Relaxed structures from a DFT study of interstitial As in Ta2O5 (C2/c)

They can include metastable forms and reference structures, such as a clean host or a free molecule. Learned potentials proposed many of the starting structures, and made any amorphous part.

A periodic cell (AsO120Ta48, charge -3), relaxed in r2SCAN:
169
Lattice="-12.8228 0 -0.0563 -3.7247 7.3006 -10.7666 -3.7247 -7.3006 -10.7666" pbc="T T T"
O -17.765 -0.36 -20.92
O -7.802 0.487 -20.332
O -10.576 -0.35 -19.562
O -13.077 0.27 -19.003
O -15.808 -0.249 -18.755
O -18.232 0.113 -18.259
O -6.921 1.839 -18.258
O -12.075 -2.075 -18.184
Ta -10.221 -1.185 -17.617
Ta -16.593 1.208 -17.638
O -8.441 -0.498 -17.525
O -14.838 1.955 -17.516
Ta -6.657 -1.197 -17.419
Ta -13.071 1.236 -17.424
O -17.66 -2.11 -16.852
O -11.241 0.343 -16.867
O -17.634 2.752 -16.889
O -7.338 -2.7 -16.322
O -13.742 -0.278 -16.307
O -10.229 -2.161 -16.052
O -7.479 2.328 -16.071
O -16.605 0.272 -16.034
O -10.269 2.684 -16.036
O -12.743 -2.781 -15.498
O -6.328 -0.305 -15.502
O -12.762 2.083 -15.48
Ta -17.332 3.635 -14.96
O -9.133 -4.386 -14.872
Ta -10.908 -3.662 -14.93
Ta -17.312 -1.202 -14.941
Ta -10.914 1.207 -14.907
Ta -7.366 -3.68 -14.758
O -15.55 -1.934 -14.832
O -9.155 0.464 -14.818
O -15.554 2.921 -14.834
Ta -13.762 -1.238 -14.718
Ta -7.392 1.199 -14.686
Ta -13.784 3.635 -14.717
O -5.534 -2.759 -14.17
O -11.929 -0.342 -14.185
O -11.915 4.507 -14.172
O -5.527 2.102 -14.136
O -14.377 -4.568 -13.681
O -8.044 -2.164 -13.654
O -14.447 0.265 -13.634
O -14.408 5.128 -13.596
O -8.069 2.67 -13.52
O -17.336 -5.119 -13.403
O -10.875 -2.705 -13.367
O -17.344 -0.265 -13.351
O -17.325 4.582 -13.37
O -10.902 2.159 -13.33
O -7.038 -4.512 -12.836
O -13.377 -2.098 -12.829
O -7.026 0.342 -12.767
O -13.423 2.749 -12.792
O -7.013 5.222 -12.796
Ta -5.191 -3.58 -12.264
Ta -11.549 -6.071 -12.247
O -9.776 -5.356 -12.181
O -16.215 -2.969 -12.196
Ta -11.595 -1.233 -12.216
O -9.816 -0.479 -12.191
Ta -5.193 1.277 -12.211
Ta -11.603 3.65 -12.216
Ta -5.159 6.089 -12.214
Ta -8.012 -6.07 -12.07
Ta -8.065 -1.205 -12.077
O -16.216 1.924 -12.132
O -9.831 4.393 -12.132
Ta -14.436 -3.734 -12.016
Ta -14.462 1.167 -12.021
Ta -8.052 3.71 -12.02
Ta -14.424 6.152 -12.028
O -12.485 -4.516 -11.524
O -6.202 -2.044 -11.492
O -12.573 0.332 -11.47
O -6.196 2.842 -11.475
O -12.592 5.203 -11.497
O -14.919 -5.277 -11.071
O -15.048 -0.337 -10.954
O -15.11 4.604 -10.951
O -8.667 -2.705 -10.933
O -8.72 2.215 -10.889
O -8.706 7.03 -10.947
O -5.306 -4.624 -10.754
O -11.538 -7.032 -10.679
O -11.395 -2.173 -10.66
O -5.341 0.43 -10.613
O -11.587 2.7 -10.642
O -5.164 5.144 -10.632
O -13.809 -2.73 -10.247
O -7.706 -5.234 -10.12
O -7.787 -0.313 -10.123
O -14.098 2.079 -10.109
O -7.679 4.542 -10.083
Ta -5.839 -6.123 -9.553
Ta -12.196 -3.664 -9.551
Ta -12.275 6.102 -9.553
O -10.419 -4.411 -9.466
O -4.203 -1.496 -9.506
Ta -5.981 -1.139 -9.533
Ta -12.267 1.18 -9.532
Ta -5.842 3.629 -9.524
O -10.479 5.353 -9.485
Ta -8.671 -3.682 -9.355
O -10.486 0.499 -9.439
O -4.065 2.929 -9.427
Ta -15.109 3.64 -9.387
Ta -8.73 6.078 -9.367
Ta -15.082 -1.346 -9.337
Ta -8.735 1.24 -9.331
Ta -15.164 -6.015 -9.222
As -3.295 -3.67 -9.172
O -13.243 -5.196 -8.763
O -6.848 -2.782 -8.767
O -13.219 -0.368 -8.798
O -6.872 2.109 -8.768
O -13.273 4.539 -8.789
O -9.356 -2.17 -8.236
O -2.913 0.25 -8.2
O -9.4 2.746 -8.241
O -2.98 5.119 -8.217
O -5.863 -5.139 -7.987
O -12.191 -2.708 -7.972
O -12.254 2.168 -7.968
O -5.839 4.603 -7.958
O -5.94 -0.255 -7.895
O -8.36 -4.531 -7.417
O -14.684 -2.028 -7.359
O -8.394 0.38 -7.395
O -14.759 2.788 -7.441
Ta -12.922 3.668 -6.858
Ta -6.472 -3.618 -6.837
Ta -12.915 -1.215 -6.85
O -11.124 -0.481 -6.753
Ta -6.511 1.246 -6.81
O -11.153 4.397 -6.752
Ta -2.941 -3.734 -6.705
Ta -9.37 -1.201 -6.666
Ta -2.945 1.22 -6.665
O -4.729 1.94 -6.749
Ta -9.375 3.7 -6.662
O -4.755 -2.923 -6.641
O -7.518 -2.085 -6.093
O -13.918 0.36 -6.114
O -7.54 2.804 -6.108
O -10.031 2.166 -5.579
O -10.033 -2.698 -5.528
O -3.626 -0.261 -5.539
O -12.872 -2.166 -5.267
O -12.907 2.701 -5.291
O -6.516 0.283 -5.241
O -2.572 -2.749 -4.71
O -9.012 -0.347 -4.723
O -2.605 2.092 -4.707
Ta -7.182 -1.254 -4.153
Ta -13.589 1.192 -4.185
O -5.4 -1.951 -4.054
O -11.805 0.502 -4.077
Ta -3.621 -1.254 -3.988
Ta -10.031 1.215 -3.995
O -1.779 -0.351 -3.389
O -8.167 2.078 -3.438
O -4.288 0.262 -2.868
O -7.16 -0.289 -2.587
O -9.666 0.35 -2.071
O -12.486 -0.497 -1.433
O -2.478 0.321 -0.727

A periodic cell (AsO120Ta48, charge -1), relaxed in r2SCAN:
169
Lattice="-12.8228 0 -0.0563 -3.7247 7.3006 -10.7666 -3.7247 -7.3006 -10.7666" pbc="T T T"
O -17.858 -0.36 -20.885
O -7.818 0.472 -20.186
O -10.563 -0.359 -19.548
O -12.986 0.166 -18.868
O -16.052 -0.296 -18.748
O -12.043 -2.127 -18.176
O -18.528 0.344 -18.199
Ta -16.669 1.238 -17.655
Ta -10.232 -1.193 -17.605
O -14.866 1.907 -17.558
O -8.459 -0.492 -17.505
Ta -6.683 -1.203 -17.431
Ta -13.07 1.25 -17.38
O -17.665 -2.093 -16.898
O -17.678 2.78 -16.888
O -11.222 0.353 -16.826
O -7.349 -2.709 -16.317
O -13.768 -0.248 -16.296
O -7.361 2.16 -16.294
O -16.676 0.275 -16.074
O -10.236 -2.137 -16.022
O -10.214 2.699 -15.992
O -12.75 -2.771 -15.505
O -6.346 -0.356 -15.47
O -12.729 2.096 -15.479
Ta -17.326 -1.226 -14.953
Ta -17.308 3.639 -14.952
O -9.125 -4.351 -14.882
Ta -10.894 -3.646 -14.926
O -15.552 -1.942 -14.868
Ta -10.885 1.184 -14.894
O -15.526 2.932 -14.867
O -9.118 0.475 -14.798
Ta -13.758 3.66 -14.756
Ta -7.344 -3.666 -14.749
Ta -13.779 -1.246 -14.749
Ta -7.343 1.197 -14.734
O -5.517 -2.774 -14.169
O -11.929 -0.344 -14.177
O -5.511 2.086 -14.154
O -11.915 4.527 -14.16
O -14.497 -4.576 -13.69
O -8.017 -2.157 -13.63
O -14.443 0.272 -13.646
O -8.029 2.696 -13.613
O -14.43 5.148 -13.647
O -17.325 -5.14 -13.388
O -17.316 -0.258 -13.383
O -17.313 4.578 -13.367
O -10.908 -2.692 -13.345
O -10.899 2.149 -13.322
O -6.997 -4.515 -12.803
O -13.447 -2.075 -12.829
O -6.994 0.354 -12.782
O -13.413 2.776 -12.821
O -6.999 5.195 -12.776
O -9.697 -5.33 -12.437
Ta -11.544 -5.947 -12.25
Ta -5.181 -3.634 -12.206
O -16.261 -2.877 -12.202
Ta -11.585 -1.187 -12.241
Ta -5.155 1.256 -12.221
O -16.206 1.961 -12.18
Ta -11.576 3.655 -12.226
Ta -5.162 6.092 -12.198
Ta -8.005 -6.057 -12.072
Ta -14.494 -3.616 -12.111
Ta -8.018 -1.192 -12.062
O -9.801 -0.496 -12.127
Ta -14.432 1.239 -12.08
O -9.803 4.378 -12.123
Ta -14.424 6.125 -12.072
Ta -8.026 3.663 -12.049
O -12.722 -4.465 -11.595
O -6.167 -2.067 -11.467
O -12.594 0.365 -11.5
O -6.184 2.78 -11.466
O -12.645 5.148 -11.488
O -15.162 -5.129 -10.981
O -8.63 -2.708 -10.966
O -15.107 -0.258 -10.965
O -15.129 4.594 -10.961
O -8.688 2.167 -10.918
O -8.713 7.069 -10.894
O -11.694 -7.229 -10.798
O -11.667 -2.152 -10.694
O -5.141 -4.596 -10.64
O -5.143 0.301 -10.637
O -11.572 2.702 -10.647
O -5.163 5.123 -10.628
O -14.168 -2.788 -10.15
O -7.622 -5.192 -10.139
O -7.665 -0.331 -10.102
O -14.087 2.084 -10.13
O -7.673 4.517 -10.097
As -10.759 -5.689 -9.799
Ta -12.334 -3.683 -9.6
Ta -5.849 -6.09 -9.514
Ta -5.811 -1.183 -9.531
O -10.468 0.493 -9.45
Ta -12.246 1.193 -9.544
Ta -5.83 3.627 -9.509
Ta -12.284 6.001 -9.539
Ta -15.146 -6.093 -9.407
O -4.062 -1.928 -9.43
Ta -15.111 -1.227 -9.392
O -4.069 2.896 -9.429
Ta -15.123 3.619 -9.406
O -10.473 5.378 -9.423
Ta -8.676 6.043 -9.351
Ta -8.543 -3.576 -9.337
Ta -8.691 1.2 -9.348
O -10.403 -3.783 -9.228
O -13.451 -5.194 -8.75
O -6.766 -2.765 -8.764
O -13.267 -0.352 -8.818
O -6.854 2.098 -8.773
O -13.279 4.475 -8.813
O -9.375 2.714 -8.255
O -3.064 -4.604 -8.216
O -9.144 -1.989 -8.243
O -2.96 0.287 -8.234
O -2.956 5.123 -8.228
O -12.252 2.151 -7.97
O -5.856 -5.134 -7.935
O -12.379 -2.752 -7.948
O -5.836 -0.243 -7.947
O -5.818 4.596 -7.942
O -8.337 -4.503 -7.4
O -14.815 -2.073 -7.444
O -8.337 0.421 -7.375
O -14.762 2.774 -7.44
Ta -12.902 -1.237 -6.884
Ta -12.93 3.652 -6.851
Ta -6.493 -3.628 -6.785
O -11.135 -0.519 -6.788
Ta -6.496 1.252 -6.811
O -11.152 4.369 -6.771
Ta -2.959 -3.636 -6.664
O -4.733 -2.911 -6.696
O -4.715 1.946 -6.736
Ta -9.375 3.66 -6.673
Ta -9.327 -1.155 -6.645
Ta -2.942 1.22 -6.647
O -7.498 -2.081 -6.059
O -13.939 0.336 -6.129
O -7.519 2.797 -6.085
O -10.011 -2.7 -5.575
O -10.026 2.154 -5.565
O -3.625 -0.283 -5.538
O -12.925 -2.158 -5.279
O -12.92 2.691 -5.288
O -6.494 0.279 -5.247
O -2.603 -2.798 -4.693
O -9.004 -0.329 -4.703
O -2.607 2.079 -4.701
Ta -13.595 1.173 -4.181
Ta -7.167 -1.211 -4.105
O -11.812 0.478 -4.095
O -5.399 -1.946 -4.029
Ta -3.62 -1.255 -3.972
Ta -10.05 1.207 -3.973
O -1.763 -0.374 -3.387
O -8.216 2.134 -3.408
O -4.234 0.234 -2.852
O -7.176 -0.239 -2.56
O -9.714 0.37 -2.05
O -12.485 -0.501 -1.404
O -2.439 0.329 -0.698

A periodic cell (AsO120Ta48, charge +1), relaxed in r2SCAN:
169
Lattice="-12.8228 0 -0.0563 -3.7247 7.3006 -10.7666 -3.7247 -7.3006 -10.7666" pbc="T T T"
O -17.818 -0.336 -20.896
O -7.792 0.466 -20.174
O -10.588 -0.339 -19.551
O -13.087 0.303 -19.022
O -15.985 -0.271 -18.735
O -12.087 -2.043 -18.164
O -18.501 0.357 -18.2
Ta -10.252 -1.184 -17.591
Ta -16.653 1.223 -17.619
O -8.482 -0.453 -17.486
O -14.881 1.951 -17.538
Ta -6.715 -1.163 -17.393
Ta -13.114 1.228 -17.428
O -17.703 -2.058 -16.881
O -11.264 0.365 -16.856
O -17.665 2.781 -16.899
O -13.788 -0.276 -16.359
O -7.374 -2.679 -16.279
O -7.357 2.169 -16.308
O -10.241 -2.163 -16.035
O -16.656 0.274 -16.046
O -10.227 2.705 -16.023
O -12.755 -2.776 -15.495
O -6.35 -0.333 -15.456
O -12.755 2.087 -15.495
Ta -10.895 -3.685 -14.937
O -15.574 -1.953 -14.881
Ta -17.349 -1.228 -14.935
Ta -10.904 1.219 -14.918
O -15.544 2.913 -14.856
Ta -17.322 3.626 -14.938
O -9.126 -4.384 -14.815
Ta -13.809 -1.256 -14.79
O -9.135 0.498 -14.789
Ta -7.35 -3.675 -14.731
Ta -7.359 1.226 -14.727
Ta -13.779 3.613 -14.731
O -11.947 -0.342 -14.199
O -5.512 2.096 -14.156
O -11.924 4.524 -14.17
O -5.527 -2.783 -14.143
O -14.471 -4.582 -13.651
O -14.452 0.268 -13.679
O -8.026 -2.185 -13.563
O -8.02 2.721 -13.619
O -14.443 5.132 -13.642
O -17.325 -5.155 -13.369
O -10.892 -2.674 -13.398
O -17.326 -0.261 -13.375
O -17.314 4.607 -13.38
O -10.923 2.163 -13.334
O -13.471 -2.089 -12.864
O -7.016 -4.535 -12.78
O -6.997 0.356 -12.792
O -13.427 2.777 -12.817
O -7.001 5.209 -12.775
Ta -11.636 -1.197 -12.33
Ta -11.578 -6.08 -12.226
Ta -5.176 -3.662 -12.203
O -16.232 -2.926 -12.175
Ta -5.136 1.238 -12.175
O -16.199 1.971 -12.198
Ta -11.582 3.685 -12.229
Ta -5.168 6.106 -12.204
Ta -8.039 -6.087 -12.066
O -9.806 -5.35 -12.132
Ta -14.467 -3.629 -12.057
Ta -14.448 1.219 -12.107
O -9.799 4.37 -12.118
Ta -14.442 6.11 -12.079
Ta -7.957 -1.173 -12.036
O -9.832 -0.533 -12.034
Ta -8.024 3.665 -12.034
O -12.661 -4.593 -11.506
O -6.2 -2.12 -11.473
O -12.6 0.356 -11.487
O -12.605 5.232 -11.495
O -6.181 2.768 -11.444
O -15.155 -5.144 -10.966
O -15.087 -0.272 -10.977
O -8.688 2.122 -10.964
O -15.127 4.627 -10.951
O -11.728 -2.342 -10.871
O -8.695 7.031 -10.927
O -8.734 -2.55 -10.744
O -11.659 2.757 -10.651
O -11.577 -7.025 -10.643
O -5.176 -4.61 -10.622
O -5 0.25 -10.647
O -5.169 5.146 -10.629
O -7.403 -0.259 -10.184
O -7.691 -5.203 -10.11
O -14.128 -2.806 -10.134
O -14.163 2.123 -10.133
O -7.689 4.517 -10.088
Ta -12.281 -3.719 -9.575
As -10.045 -0.901 -9.592
Ta -5.822 -6.121 -9.513
Ta -5.816 -1.213 -9.501
Ta -12.435 1.293 -9.537
Ta -5.838 3.656 -9.51
Ta -12.256 6.068 -9.543
Ta -15.117 -6.109 -9.396
O -10.463 -4.33 -9.445
O -4.036 -1.971 -9.44
Ta -15.118 -1.238 -9.4
O -4.074 2.937 -9.417
Ta -15.153 3.701 -9.36
O -10.48 5.366 -9.442
Ta -8.706 6.07 -9.351
Ta -8.649 -3.748 -9.295
Ta -8.593 1.251 -9.338
O -10.563 0.922 -9.229
O -13.283 -5.233 -8.812
O -13.291 -0.337 -8.807
O -13.297 4.546 -8.794
O -6.85 -2.768 -8.744
O -6.795 2.075 -8.749
O -2.96 -4.6 -8.226
O -9.369 -2.113 -8.169
O -2.96 0.268 -8.222
O -9.268 2.789 -8.245
O -3.003 5.186 -8.213
O -12.241 -2.667 -8.057
O -5.862 -5.132 -7.95
O -5.803 -0.28 -7.915
O -12.413 2.185 -7.927
O -5.848 4.62 -7.941
O -8.365 -4.487 -7.395
O -14.744 -2.09 -7.449
O -8.333 0.344 -7.379
O -14.828 2.824 -7.422
Ta -12.924 -1.206 -6.873
Ta -6.478 -3.615 -6.825
O -11.115 -0.505 -6.8
Ta -6.491 1.221 -6.8
Ta -12.948 3.709 -6.829
O -11.159 4.369 -6.772
Ta -2.938 -3.639 -6.658
O -4.716 -2.914 -6.731
Ta -2.952 1.24 -6.656
O -4.729 1.942 -6.708
Ta -9.367 3.688 -6.67
Ta -9.343 -1.143 -6.483
O -7.51 -2.088 -6.053
O -13.929 0.348 -6.129
O -7.516 2.777 -6.084
O -10.027 2.159 -5.568
O -10.041 -2.71 -5.54
O -3.616 -0.277 -5.534
O -12.909 -2.177 -5.316
O -12.944 2.729 -5.263
O -6.503 0.257 -5.225
O -2.594 -2.783 -4.709
O -9.014 -0.338 -4.678
O -2.617 2.085 -4.696
Ta -13.589 1.199 -4.187
Ta -7.127 -1.26 -4.107
O -11.813 0.493 -4.098
O -5.376 -1.976 -4.032
Ta -3.6 -1.24 -3.97
Ta -10.058 1.253 -3.962
O -1.79 -0.348 -3.384
O -8.202 2.091 -3.4
O -4.312 0.259 -2.864
O -7.167 -0.288 -2.545
O -9.697 0.345 -2.053
O -12.494 -0.48 -1.405
O -2.466 0.349 -0.694

A periodic cell (AsO120Ta48, charge +3), relaxed in r2SCAN:
169
Lattice="-12.8228 0 -0.0563 -3.7247 7.3006 -10.7666 -3.7247 -7.3006 -10.7666" pbc="T T T"
O -17.803 -0.354 -20.882
O -7.77 0.429 -20.172
O -10.574 -0.348 -19.533
O -13.075 0.296 -19.012
O -15.973 -0.288 -18.716
O -18.488 0.339 -18.189
O -12.077 -2.057 -18.148
Ta -10.238 -1.206 -17.571
Ta -16.633 1.185 -17.583
O -8.47 -0.472 -17.476
O -14.869 1.925 -17.506
Ta -6.708 -1.198 -17.39
Ta -13.119 1.163 -17.382
O -17.692 -2.073 -16.859
O -17.655 2.758 -16.89
O -11.259 0.341 -16.83
O -7.365 -2.708 -16.278
O -13.808 -0.323 -16.331
O -7.36 2.163 -16.331
O -10.237 -2.172 -16.001
O -16.641 0.255 -16.002
O -10.191 2.715 -16.018
O -12.761 -2.775 -15.46
O -12.741 2.069 -15.486
O -6.35 -0.34 -15.444
Ta -10.884 -3.694 -14.914
Ta -17.38 -1.231 -14.905
Ta -10.875 1.254 -14.933
Ta -17.299 3.627 -14.943
O -9.126 -4.411 -14.814
O -15.598 -1.982 -14.825
O -9.127 0.489 -14.774
O -15.532 2.905 -14.842
Ta -7.345 -3.719 -14.739
Ta -13.858 -1.279 -14.75
Ta -7.363 1.242 -14.749
Ta -13.765 3.623 -14.743
O -11.917 -0.351 -14.181
O -11.91 4.515 -14.178
O -5.55 -2.79 -14.117
O -5.507 2.077 -14.133
O -14.442 -4.598 -13.632
O -8.065 -2.194 -13.601
O -14.425 0.252 -13.644
O -8.005 2.732 -13.63
O -14.422 5.132 -13.645
O -17.319 -5.161 -13.368
O -17.299 4.596 -13.378
O -10.901 -2.719 -13.337
O -17.357 -0.278 -13.332
O -10.907 2.155 -13.327
O -7.019 -4.541 -12.775
O -13.43 -2.097 -12.798
O -7.038 0.35 -12.79
O -13.414 2.775 -12.81
O -6.98 5.232 -12.795
Ta -11.675 -1.172 -12.414
Ta -11.557 -6.081 -12.222
Ta -5.166 -3.706 -12.21
Ta -5.145 1.273 -12.186
Ta -11.564 3.688 -12.232
Ta -5.133 6.115 -12.223
Ta -8.023 -6.125 -12.083
O -9.784 -5.372 -12.129
O -16.232 -2.944 -12.14
Ta -7.898 -1.196 -12.101
Ta -14.416 1.235 -12.073
O -16.201 1.937 -12.141
Ta -8.007 3.714 -12.064
O -9.788 4.394 -12.149
Ta -14.418 6.099 -12.077
Ta -14.471 -3.68 -12.032
O -9.834 -0.63 -11.951
O -12.586 -4.517 -11.482
O -12.577 0.342 -11.491
O -6.169 2.801 -11.463
O -12.585 5.23 -11.49
O -6.271 -2.125 -11.449
O -15.088 -0.279 -10.968
O -8.669 2.202 -10.956
O -15.104 4.611 -10.953
O -15.101 -5.167 -10.938
O -8.686 7.01 -10.936
O -8.813 -2.674 -10.738
O -11.532 -2.175 -10.668
O -11.612 2.76 -10.65
O -11.576 -7.021 -10.637
O -5.175 -4.622 -10.616
O -5.254 0.253 -10.639
O -5.139 5.162 -10.632
O -7.666 -5.273 -10.112
O -14.061 -2.793 -10.127
O -7.779 -0.335 -10.056
O -14.106 2.101 -10.127
O -7.664 4.536 -10.096
As -9.955 -1.408 -9.949
Ta -5.799 -6.154 -9.505
Ta -12.306 -3.768 -9.531
Ta -5.854 -1.232 -9.487
Ta -12.311 1.292 -9.519
Ta -5.801 3.691 -9.525
Ta -12.237 6.06 -9.535
Ta -15.109 -6.157 -9.361
O -10.466 -4.384 -9.427
O -4.074 -1.916 -9.427
Ta -15.104 -1.225 -9.392
O -10.473 0.743 -9.393
O -4.056 2.928 -9.42
Ta -15.117 3.671 -9.372
O -10.464 5.361 -9.435
Ta -8.622 1.388 -9.32
Ta -8.69 6.064 -9.349
Ta -8.634 -3.923 -9.201
O -13.26 -5.256 -8.781
O -6.868 -2.814 -8.757
O -13.237 -0.338 -8.82
O -6.827 2.117 -8.761
O -13.274 4.532 -8.789
O -2.933 -4.608 -8.235
O -9.373 -2.255 -8.186
O -2.931 0.273 -8.236
O -9.345 2.819 -8.232
O -2.976 5.153 -8.205
O -5.841 -5.137 -7.957
O -12.232 -2.701 -8.028
O -5.857 -0.274 -7.931
O -12.282 2.197 -7.927
O -5.831 4.613 -7.931
O -14.73 -2.092 -7.461
O -8.336 -4.557 -7.361
O -8.357 0.354 -7.401
O -14.773 2.796 -7.427
Ta -12.902 -1.205 -6.878
Ta -6.43 -3.607 -6.83
O -11.102 -0.523 -6.811
Ta -6.51 1.237 -6.795
Ta -12.943 3.701 -6.827
Ta -2.9 -3.646 -6.667
O -4.683 -2.909 -6.744
Ta -2.95 1.236 -6.66
O -4.728 1.926 -6.731
O -11.161 4.406 -6.721
Ta -9.332 -1.172 -6.573
Ta -9.39 3.721 -6.616
O -7.493 -2.099 -6.088
O -13.91 0.344 -6.128
O -7.525 2.783 -6.072
O -3.596 -0.289 -5.562
O -10.027 2.168 -5.552
O -10.021 -2.711 -5.547
O -12.902 -2.186 -5.318
O -12.935 2.719 -5.263
O -6.505 0.261 -5.239
O -2.584 -2.799 -4.715
O -9.012 -0.356 -4.726
O -2.609 2.067 -4.705
Ta -13.563 1.179 -4.2
O -5.373 -1.967 -4.058
Ta -7.135 -1.26 -4.122
O -11.796 0.482 -4.093
Ta -3.592 -1.252 -3.996
Ta -10.028 1.217 -3.971
O -1.77 -0.354 -3.396
O -8.194 2.079 -3.398
O -4.297 0.254 -2.894
O -7.164 -0.284 -2.56
O -9.678 0.349 -2.042
O -12.466 -0.476 -1.409
O -2.443 0.34 -0.699

A periodic cell (AsO120Ta48, charge +5), relaxed in r2SCAN:
169
Lattice="-12.8228 0 -0.0563 -3.7247 7.3006 -10.7666 -3.7247 -7.3006 -10.7666" pbc="T T T"
O -17.832 -0.363 -20.936
O -7.773 0.506 -20.17
Ta -18.775 0.975 -20.036
O -10.55 -0.347 -19.519
O -13.06 0.28 -19.036
O -16.04 -0.237 -18.774
O -12.073 -2.082 -18.169
O -18.553 0.419 -18.182
Ta -10.218 -1.228 -17.554
Ta -16.582 1.297 -17.64
O -14.833 1.976 -17.557
O -8.458 -0.493 -17.476
Ta -13.043 1.237 -17.464
Ta -6.706 -1.239 -17.366
O -17.674 -2.071 -16.874
O -11.25 0.337 -16.853
O -17.662 2.805 -16.924
O -13.785 -0.258 -16.374
O -7.396 -2.734 -16.309
O -7.326 2.161 -16.348
O -16.616 0.314 -16.064
O -10.229 -2.166 -15.973
O -10.223 2.705 -16.017
O -12.759 -2.766 -15.488
O -6.332 -0.346 -15.466
O -12.726 2.071 -15.505
Ta -17.278 -1.151 -14.983
Ta -10.969 -3.65 -14.886
Ta -10.887 1.201 -14.907
O -15.524 2.903 -14.863
Ta -17.281 3.617 -14.914
O -9.183 -4.405 -14.801
O -15.541 -1.932 -14.815
Ta -13.779 -1.177 -14.794
O -9.112 0.496 -14.81
Ta -13.742 3.614 -14.799
Ta -7.459 -3.689 -14.739
Ta -7.346 1.223 -14.743
O -5.499 2.087 -14.153
O -11.908 4.521 -14.191
O -5.464 -2.769 -14.115
O -11.921 -0.358 -14.147
O -14.508 -4.606 -13.706
O -14.418 0.304 -13.662
O -14.44 5.131 -13.713
O -8.009 -2.172 -13.625
O -7.993 2.722 -13.633
O -17.314 -0.261 -13.374
O -17.312 4.604 -13.368
O -17.299 -5.147 -13.336
O -10.954 -2.714 -13.297
O -10.899 2.162 -13.335
O -13.461 -2.074 -12.841
O -7.003 0.348 -12.78
O -13.402 2.811 -12.825
O -6.991 5.236 -12.775
O -7.004 -4.51 -12.741
Ta -5.307 -3.623 -12.391
Ta -11.569 -6.143 -12.264
Ta -11.542 3.707 -12.276
Ta -14.281 -3.653 -12.209
Ta -11.575 -1.154 -12.228
Ta -5.147 1.241 -12.193
O -16.208 1.959 -12.175
Ta -5.147 6.117 -12.188
O -9.818 -5.365 -12.101
Ta -8.008 -1.185 -12.06
O -9.806 -0.512 -12.089
Ta -14.418 1.29 -12.1
O -9.773 4.391 -12.149
Ta -14.438 6.051 -12.137
Ta -8.067 -6.116 -11.971
Ta -7.997 3.667 -12.049
O -16.217 -3.052 -11.874
O -12.695 -4.544 -11.482
O -6.184 -2.096 -11.472
O -12.585 0.383 -11.494
O -6.167 2.775 -11.453
O -12.583 5.231 -11.498
O -15.089 -0.225 -10.968
O -15.096 4.593 -10.978
O -8.684 -2.702 -10.941
O -8.676 2.163 -10.938
O -8.665 7.011 -10.903
O -15.243 -5.044 -10.801
O -11.602 -7.034 -10.655
O -11.809 -2.182 -10.67
O -11.544 2.766 -10.657
O -5.099 0.234 -10.628
O -5.17 5.157 -10.617
O -4.956 -4.398 -10.455
O -7.593 -5.178 -10.106
As -16.196 -3.662 -10.065
O -14.464 -2.83 -10.062
O -7.647 -0.355 -10.086
O -14.077 2.111 -10.126
O -7.669 4.518 -10.089
Ta -12.188 1.306 -9.586
Ta -5.868 -6.15 -9.477
Ta -12.22 -3.693 -9.518
Ta -5.91 -1.169 -9.518
O -10.461 0.501 -9.456
Ta -5.82 3.642 -9.506
Ta -12.214 6.03 -9.547
O -10.477 -4.359 -9.443
Ta -8.669 -3.63 -9.36
O -4.009 -2.082 -9.423
O -4.049 2.941 -9.409
Ta -15.101 3.65 -9.392
O -10.457 5.334 -9.425
Ta -15.011 -0.945 -9.296
Ta -8.699 1.247 -9.342
Ta -8.686 6.015 -9.311
O -13.325 -5.207 -8.8
O -6.844 -2.769 -8.78
O -13.255 -0.313 -8.811
O -6.847 2.09 -8.769
O -13.26 4.532 -8.804
O -3.094 -4.417 -8.406
O -9.362 -2.149 -8.281
O -3.088 0.343 -8.206
O -9.37 2.724 -8.248
O -2.925 5.183 -8.219
O -12.3 -2.69 -7.988
O -12.252 2.178 -7.964
O -5.829 -5.138 -7.936
O -5.816 -0.263 -7.942
O -5.84 4.597 -7.923
O -8.327 -4.508 -7.423
O -14.779 -2.035 -7.417
O -8.334 0.348 -7.417
O -14.771 2.792 -7.427
Ta -6.498 -3.642 -6.824
Ta -12.912 -1.192 -6.807
O -11.135 -0.498 -6.762
Ta -6.535 1.261 -6.818
Ta -12.929 3.668 -6.844
O -11.156 4.388 -6.752
O -4.713 -2.913 -6.733
Ta -9.363 -1.204 -6.693
O -4.751 1.979 -6.693
Ta -9.394 3.67 -6.655
Ta -2.992 1.307 -6.571
Ta -2.943 -3.543 -6.538
O -7.51 -2.084 -6.098
O -13.942 0.358 -6.111
O -7.542 2.788 -6.073
O -10.013 -2.724 -5.601
O -10.043 2.151 -5.57
O -3.621 -0.243 -5.513
O -12.911 -2.166 -5.264
O -6.515 0.275 -5.258
O -12.942 2.716 -5.263
O -2.619 -2.764 -4.727
O -9.017 -0.366 -4.747
O -2.633 2.108 -4.672
Ta -7.145 -1.256 -4.188
Ta -13.566 1.189 -4.175
O -11.818 0.464 -4.093
O -5.381 -1.938 -4.05
Ta -10.026 1.136 -4.03
Ta -3.624 -1.181 -3.922
O -1.783 -0.329 -3.369
O -8.25 2.089 -3.389
O -4.3 0.304 -2.829
O -7.178 -0.286 -2.584
O -9.713 0.345 -2.059
O -12.47 -0.49 -1.403
O -2.405 0.419 -0.671
